Relaxed crystal structures

VBeSi (Pnma), relaxed in r2SCAN:
{"group": "Pnma", "cell": {"a": 5.607, "b": 3.512, "c": 6.677}, "sites": [["V", "4c", -0.009, 0.25, 0.1923], ["Be", "4c", 0.2235, 0.25, 0.6074], ["Si", "4c", 0.3124, 0.25, 0.9241]]}

NbBeSi (Pnma), relaxed in r2SCAN:
{"group": "Pnma", "cell": {"a": 6.036, "b": 3.623, "c": 6.914}, "sites": [["Nb", "4c", -0.0059, 0.25, 0.1898], ["Be", "4c", 0.2085, 0.25, 0.6009], ["Si", "4c", 0.3114, 0.25, 0.9198]]}

TiVSi (Pnma), relaxed in r2SCAN:
{"group": "Pnma", "cell": {"a": 6.581, "b": 3.298, "c": 7.908}, "sites": [["Ti", "4c", 0.0524, 0.25, 0.1667], ["V", "4c", 0.124, 0.25, 0.5625], ["Si", "4c", 0.2484, 0.25, 0.8615]]}
